Computed properties of FrBiN2 (Fd-3m)

FrBiN2 was derived from FrVN2 (Fd-3m; itself a constructed crystal) by replacing V by Nb, then replacing Nb by Bi.

Method
We optimised the atoms and lattice with plane-wave r2SCAN in our DFT code, keeping the symmetry. For comparison we relaxed it with the hybrid HSE06 (our DFT code) and LDA+SOC (our DFT code).

Computing times, on virtual CPUs of a shared AMD EPYC server
Method | k-points | One run
r2SCAN (our DFT code) | 5×5×5 | 29 s on 1 CPU
r2SCAN (VASP) | 5×5×5 | not given
LDA+SOC (our DFT code) | 5×5×5 | 40 s on 1 CPU
r2SCAN+SOC (VASP) | 5×5×5 | not given
rMS-RPBEl (VASP) | 5×5×5 | not given
HSE06 (our DFT code) | 3×3×3 | 64 s on 1 CPU
One run is the wall time to compute the 8-atom cell from scratch, at fixed geometry with those k-points, plus any analysis of its bands, orbitals and charges, which differs between methods. Semilocal runs correct the energies, forces and stresses of HSE06 (our DFT code) for a coarse k-mesh, and a single run's time leaves them out.

Properties
Property | Method and value
Formation energy (eV/atom) | r2SCAN gives 0.912, HSE06 gives 1.110, LDA+SOC gives 0.909
Volume per atom (Å³) | r2SCAN gives 27.34, HSE06 gives 25.98, LDA+SOC gives 26.45
Highest TO phonon at Γ (cm⁻¹) | r2SCAN gives 779, LDA+SOC gives 797

It has no band gap in r2SCAN. It has none in HSE06 either. The hybrid M08-SO in the program VASP has no result, as it ends with partly filled bands, in which exact exchange at long range can trap a run.

Stability
At 0 K, r2SCAN finds it unstable, with imaginary vibration at the zone centre (down to 244i cm⁻¹). In r2SCAN it is unstable against its elements.

Structure
The crystal is cubic (Fd-3m). Its primitive cell in JSON:
{"lattice_angstrom": [[0.0, 4.7822, 4.7822], [4.7822, 0.0, 4.7822], [4.7822, 4.7822, 0.0]], "species": ["N", "N", "N", "N", "Bi", "Bi", "Fr", "Fr"], "fractional": [[0.125, 0.125, 0.125], [0.625, 0.125, 0.125], [0.125, 0.125, 0.625], [0.125, 0.625, 0.125], [0.0, 0.0, 0.0], [0.25, 0.25, 0.25], [0.75, 0.75, 0.75], [0.5, 0.5, 0.5]]}